Relaxed structures from a DFT study of C on Al's site in ScAl7N8 (Cm)

They can include metastable forms and reference structures, such as a clean host or a free molecule. Learned potentials proposed many of the starting structures, and made any amorphous part.

A periodic cell (Al27CN32Sc4, charge -5), relaxed in DD-RSH-CAM:
64
Lattice="-5.0116 6.3218 5.4805 5.0116 6.3218 -5.4805 -5.0257 6.3218 -5.484" pbc="T T T"
Al -0.007 11.049 -8.153
N -0.655 9.457 -7.44
Al -2.516 15.791 -7.394
Al -2.512 9.497 -7.343
Al -2.433 12.658 -7.297
N -0.539 12.698 -7.292
N -3.041 15.694 -5.596
Sc 0.028 9.409 -5.514
N 2.113 9.448 -5.472
Al -4.95 9.466 -5.481
N -3.048 9.514 -5.497
N -2.953 12.648 -5.466
Al -4.951 15.809 -5.534
Sc -5.025 12.666 -5.426
Al -2.484 7.876 -4.579
Al 2.645 7.895 -4.556
N -5.587 10.934 -4.577
Al -2.429 11.061 -4.578
N -0.55 11.155 -4.591
Al -2.431 14.23 -4.567
N -5.61 14.398 -4.586
N -5.513 8.038 -4.458
N -4.981 17.288 -4.485
N -0.726 8.093 -4.371
Al 0.022 4.799 -2.779
Al 0.025 7.847 -2.792
N 1.953 7.868 -2.77
Al -4.996 11.077 -2.774
N -3.056 11.054 -2.774
Al 0.039 11.067 -2.818
Al -5.013 14.259 -2.818
N -3.071 14.264 -2.76
N -3.088 7.904 -2.706
Al -4.963 7.961 -2.715
N 2.047 4.782 -2.633
N -3.178 4.743 -2.488
N -5.657 12.675 -2.273
N -0.569 12.64 -2.092
N -5.664 9.521 -2.003
N -0.608 6.348 -1.857
Al -7.439 12.679 -1.882
Al -2.451 12.653 -1.881
N -0.49 3.127 -1.809
Al -2.394 3.187 -1.838
Al -2.486 6.325 -1.821
Al -2.427 9.489 -1.831
N -0.512 9.521 -1.845
N -2.943 9.505 -0.059
Sc -0.203 12.642 -0.053
N -8.081 12.744 -0.124
N -3.006 6.35 0.045
Al -4.951 6.359 0.015
Sc -5.213 9.658 0.025
N -2.401 12.654 -0.036
C -4.937 11.503 0.83
Al -2.429 4.718 0.922
Al -2.461 8.009 0.904
Al -7.965 11.107 0.948
Al -3.14 11.198 0.855
N -5.579 7.819 0.951
N -6.211 10.981 1.283
N -3.088 4.731 2.7
Al -4.953 7.909 2.686
N -3.08 7.949 2.696

A periodic cell (Al27CN32Sc4, charge -3, net moment 2 μB), relaxed in DD-RSH-CAM:
64
Lattice="-5.0116 6.3218 5.4805 5.0116 6.3218 -5.4805 -5.0257 6.3218 -5.484" pbc="T T T"
Al -0.025 11.03 -8.205
N -0.638 9.454 -7.424
Al -2.501 9.469 -7.329
Al -2.439 12.65 -7.3
N -0.539 12.656 -7.301
Al -2.53 15.811 -7.339
N 2.581 6.409 -5.547
Sc -0.005 9.385 -5.482
Al -4.96 9.466 -5.466
N -3.047 9.492 -5.493
N 2.081 9.477 -5.49
N -2.946 12.658 -5.474
Al -5.035 15.841 -5.471
N -3.083 15.805 -5.498
Sc -5.015 12.653 -5.437
Al -2.492 7.864 -4.551
Al 2.623 7.933 -4.552
N -5.592 10.937 -4.561
Al -2.44 11.06 -4.564
N -0.566 11.142 -4.566
Al -2.449 14.246 -4.567
N -5.594 14.352 -4.557
N -5.589 17.276 -4.464
N -5.528 8.047 -4.45
N -0.716 8.006 -4.352
N -3.068 11.042 -2.758
Al -5.008 11.069 -2.772
Al 0.041 11.066 -2.799
Al -5.012 14.224 -2.78
N -3.072 14.257 -2.769
N -3.136 4.731 -2.687
Al 0.056 4.762 -2.654
Al -4.979 7.937 -2.716
N -3.1 7.898 -2.697
Al 0.019 7.883 -2.746
N 1.951 7.883 -2.733
N 1.968 4.752 -2.646
N -5.654 12.648 -2.186
N -0.568 12.642 -2.084
N -0.616 6.32 -1.883
N -5.658 9.5 -1.941
Al -2.412 9.474 -1.854
Al -7.449 12.648 -1.858
Al -2.461 12.66 -1.891
N -0.523 3.131 -1.815
Al -2.442 3.158 -1.834
Al -2.509 6.318 -1.838
N -0.511 9.515 -1.819
Al -4.975 6.328 0.015
N -3.02 6.317 0.02
N -2.902 9.45 -0.047
Sc -4.973 9.568 -0.037
Sc -0.233 12.647 -0.042
N -8.076 12.657 -0.049
C -4.736 11.578 0.699
Al -2.441 4.713 0.929
N -5.578 7.852 0.922
Al -2.435 7.933 0.924
Al -7.684 11.11 0.926
Al -2.66 11.144 0.88
N -5.872 11.035 1.183
N -3.085 4.724 2.715
Al -4.966 7.893 2.688
N -3.087 7.924 2.713
